Relaxed structures from a DFT study of Ni at the Σ5 (210)[001] symmetric tilt grain boundary in fcc Cu

They can include metastable forms and reference structures, such as a clean host or a free molecule. Learned potentials proposed many of the starting structures, and made any amorphous part.

A bicrystal and its third vector (Cu179Ni), relaxed in r2SCAN:
180
Lattice="10.727 0 0.0001 3.5757 7.9954 -0.0007 0.0002 -0.0024 24.6433" pbc="T T T"
Cu 2.681 3.895 0
Cu 6.256 3.895 0
Cu 9.831 3.894 -0.001
Cu 4.468 7.892 0
Cu 8.046 7.892 -0.001
Cu 11.618 7.893 0
Cu 4.467 2.355 1.133
Cu 8.042 2.356 1.132
Cu 11.618 2.355 1.132
Cu 6.255 6.353 1.133
Cu 9.83 6.353 1.134
Cu 13.406 6.352 1.134
Cu 2.68 0.768 1.663
Cu 6.255 0.768 1.664
Cu 9.83 0.768 1.663
Cu 4.467 4.766 1.665
Cu 8.043 4.766 1.665
Cu 11.617 4.766 1.664
Cu 2.679 3.202 2.558
Cu 6.255 3.202 2.559
Cu 9.831 3.202 2.558
Cu 4.467 7.2 2.558
Cu 8.043 7.2 2.559
Cu 11.619 7.2 2.559
Cu 0.892 1.562 3.398
Cu 4.467 1.563 3.4
Cu 8.043 1.563 3.399
Cu 2.68 5.559 3.4
Cu 6.255 5.559 3.399
Cu 9.831 5.56 3.4
Cu 4.467 3.982 4.149
Cu 8.043 3.982 4.149
Cu 11.618 3.982 4.15
Cu 6.255 7.98 4.148
Cu 9.83 7.981 4.149
Cu 13.406 7.98 4.147
Cu 2.678 2.383 4.962
Cu 6.256 2.385 4.962
Cu 9.833 2.384 4.961
Cu 4.468 6.382 4.96
Cu 8.043 6.383 4.961
Cu 11.619 6.384 4.96
Cu 0.892 0.78 5.773
Cu 4.465 0.782 5.778
Cu 8.046 0.783 5.777
Cu 2.679 4.779 5.777
Cu 6.255 4.779 5.776
Cu 9.833 4.779 5.777
Cu 4.465 3.186 6.549
Cu 8.045 3.187 6.549
Cu 6.254 7.185 6.548
Cu 9.831 7.185 6.548
Cu 13.409 7.186 6.548
Cu 11.619 3.183 6.555
Cu 2.669 1.586 7.37
Cu 6.255 1.582 7.363
Cu 9.842 1.588 7.368
Cu 4.465 5.58 7.364
Cu 8.045 5.579 7.364
Cu 11.62 5.582 7.36
Cu 2.67 3.973 8.177
Cu 6.256 3.982 8.174
Cu 9.842 3.974 8.176
Cu 4.467 7.989 8.175
Cu 8.042 7.98 8.175
Cu 11.622 7.982 8.173
Cu 4.468 2.402 8.92
Cu 8.044 2.402 8.92
Ni 11.619 2.399 8.924
Cu 6.253 6.402 8.923
Cu 9.834 6.4 8.921
Cu 13.408 6.4 8.922
Cu 2.67 0.77 9.758
Cu 6.256 0.762 9.765
Cu 9.842 0.771 9.756
Cu 11.62 4.749 9.755
Cu 4.466 4.756 9.763
Cu 8.045 4.758 9.762
Cu 2.67 3.19 10.637
Cu 9.843 3.193 10.636
Cu 11.624 7.192 10.648
Cu 6.258 3.191 10.656
Cu 4.467 7.189 10.656
Cu 8.042 7.192 10.651
Cu 0.892 1.611 11.182
Cu 4.462 1.608 11.185
Cu 8.053 1.607 11.185
Cu 2.676 5.599 11.185
Cu 6.256 5.601 11.185
Cu 9.837 5.603 11.184
Cu 2.677 0.059 12.315
Cu 6.256 0.059 12.316
Cu 9.833 0.058 12.317
Cu 4.462 4.051 12.314
Cu 8.049 4.053 12.313
Cu 11.62 4.056 12.32
Cu 0.894 1.597 13.45
Cu 8.042 1.598 13.45
Cu 6.257 5.595 13.45
Cu 9.832 5.596 13.449
Cu 4.47 1.598 13.45
Cu 2.681 5.595 13.45
Cu 2.681 3.185 13.985
Cu 6.256 3.187 13.98
Cu 9.832 3.186 13.983
Cu 4.469 7.183 13.979
Cu 8.044 7.184 13.98
Cu 11.62 7.184 13.981
Cu 2.682 0.752 14.874
Cu 6.256 0.752 14.876
Cu 9.831 0.753 14.873
Cu 4.469 4.751 14.875
Cu 8.044 4.751 14.875
Cu 11.619 4.75 14.874
Cu 4.469 2.393 15.717
Cu 8.043 2.393 15.716
Cu 11.62 2.393 15.716
Cu 6.256 6.391 15.716
Cu 9.832 6.39 15.715
Cu 13.408 6.39 15.716
Cu 2.681 3.971 16.466
Cu 6.256 3.971 16.466
Cu 9.832 3.971 16.466
Cu 4.469 7.969 16.463
Cu 8.044 7.968 16.464
Cu 11.62 7.968 16.464
Cu 2.68 1.571 17.277
Cu 6.256 1.571 17.279
Cu 9.832 1.571 17.276
Cu 4.468 5.569 17.279
Cu 8.043 5.569 17.278
Cu 11.619 5.568 17.277
Cu 4.468 3.174 18.094
Cu 8.044 3.174 18.094
Cu 11.619 3.174 18.094
Cu 6.255 7.172 18.094
Cu 9.831 7.171 18.092
Cu 13.408 7.172 18.094
Cu 0.892 0.768 18.866
Cu 4.468 0.768 18.865
Cu 8.044 0.768 18.865
Cu 2.68 4.767 18.867
Cu 6.256 4.767 18.868
Cu 9.832 4.766 18.867
Cu 2.681 2.372 19.681
Cu 6.256 2.372 19.682
Cu 9.831 2.371 19.681
Cu 4.468 6.37 19.683
Cu 8.044 6.37 19.682
Cu 11.62 6.369 19.681
Cu 4.468 3.97 20.495
Cu 8.043 3.97 20.495
Cu 11.619 3.969 20.495
Cu 6.256 7.968 20.494
Cu 9.831 7.967 20.492
Cu 13.407 7.967 20.495
Cu 4.468 1.55 21.243
Cu 8.043 1.55 21.243
Cu 0.892 1.55 21.243
Cu 2.68 5.548 21.244
Cu 6.256 5.548 21.244
Cu 9.832 5.548 21.244
Cu 2.681 3.19 22.085
Cu 6.255 3.19 22.085
Cu 9.831 3.189 22.084
Cu 4.468 7.188 22.086
Cu 8.044 7.187 22.085
Cu 11.618 7.187 22.085
Cu 2.68 0.756 22.978
Cu 6.255 0.756 22.975
Cu 9.83 0.756 22.978
Cu 4.468 4.755 22.979
Cu 8.043 4.754 22.977
Cu 11.619 4.753 22.978
Cu 4.468 2.343 23.511
Cu 8.042 2.343 23.51
Cu 11.619 2.343 23.51
Cu 6.256 6.342 23.511
Cu 9.831 6.34 23.511
Cu 13.406 6.342 23.512

A bicrystal and its third vector (Cu59Ni), relaxed in r2SCAN:
60
Lattice="5.3635 -3.9977 -0.0011 1.7878 3.9977 0.001 -0.0005 0.0063 24.6193" pbc="T T T"
Cu 0.888 -0.093 0.001
Cu 4.464 -0.091 0.001
Cu 2.68 -1.628 1.137
Cu 6.253 -1.628 1.135
Cu 4.466 -3.215 1.664
Cu 2.678 0.783 1.664
Cu 4.467 -0.778 2.56
Cu 2.679 3.219 2.559
Cu 0.892 1.579 3.401
Cu 4.467 1.58 3.403
Cu 2.68 0.002 4.149
Cu 6.256 0.002 4.15
Cu 4.47 -1.595 4.961
Cu 2.679 2.403 4.962
Cu 0.893 0.799 5.775
Cu 4.469 0.804 5.78
Cu 2.681 -0.792 6.546
Cu 6.258 -0.794 6.552
Cu 4.481 -2.39 7.362
Cu 2.671 1.602 7.367
Cu 0.885 0.001 8.173
Cu 4.481 -0.002 8.17
Cu 2.683 -1.578 8.909
Ni 6.258 -1.584 8.915
Cu 4.479 -3.223 9.743
Cu 2.675 0.784 9.748
Cu 4.48 -0.787 10.618
Cu 2.675 3.205 10.629
Cu 0.891 1.625 11.167
Cu 4.475 1.625 11.169
Cu 2.687 0.073 12.294
Cu 6.262 0.078 12.303
Cu 0.898 1.624 13.433
Cu 4.472 1.624 13.434
Cu 4.473 -0.784 13.967
Cu 2.686 3.214 13.964
Cu 4.473 -3.218 14.855
Cu 2.684 0.78 14.857
Cu 2.684 -1.576 15.697
Cu 6.26 -1.576 15.698
Cu 0.895 0.003 16.448
Cu 4.471 0.003 16.449
Cu 4.471 -2.398 17.258
Cu 2.682 1.6 17.26
Cu 2.682 -0.795 18.075
Cu 6.257 -0.796 18.075
Cu 0.893 0.797 18.848
Cu 4.47 0.797 18.847
Cu 4.468 -1.598 19.661
Cu 2.681 2.399 19.662
Cu 2.68 -0.001 20.474
Cu 6.255 -0.001 20.474
Cu 0.891 1.578 21.224
Cu 4.467 1.577 21.224
Cu 4.466 -0.781 22.065
Cu 2.679 3.216 22.065
Cu 4.466 -3.217 22.956
Cu 2.678 0.781 22.957
Cu 2.678 -1.63 23.491
Cu 6.254 -1.63 23.489

A bicrystal and its third vector (Cu29Ni), relaxed in r2SCAN:
30
Lattice="3.5757 0 -0.0001 -1.7878 3.9977 -0.0049 -0.0008 -0.0307 24.5672" pbc="T T T"
Cu -0.896 3.896 0.005
Cu 0.891 2.361 1.138
Cu 2.679 0.775 1.66
Cu -0.897 3.213 2.56
Cu 0.891 1.574 3.403
Cu 2.678 -0.002 4.152
Cu -0.897 2.401 4.961
Cu 0.89 0.799 5.775
Cu 0.89 3.2 6.547
Cu 2.678 1.602 7.362
Cu 0.89 -0.01 8.159
Ni 0.89 2.405 8.893
Cu 2.678 0.766 9.719
Cu -0.898 3.186 10.58
Cu 0.89 1.609 11.138
Cu 2.678 0.03 12.262
Cu 0.89 1.547 13.4
Cu -0.897 3.137 13.92
Cu 2.678 0.704 14.816
Cu 0.89 2.346 15.661
Cu -0.897 3.923 16.401
Cu 2.678 1.521 17.217
Cu 0.89 3.124 18.036
Cu 0.89 0.718 18.804
Cu -0.897 2.32 19.618
Cu 0.89 3.917 20.434
Cu 0.89 1.498 21.179
Cu -0.898 3.137 22.02
Cu 2.678 0.7 22.915
Cu 0.89 2.285 23.444
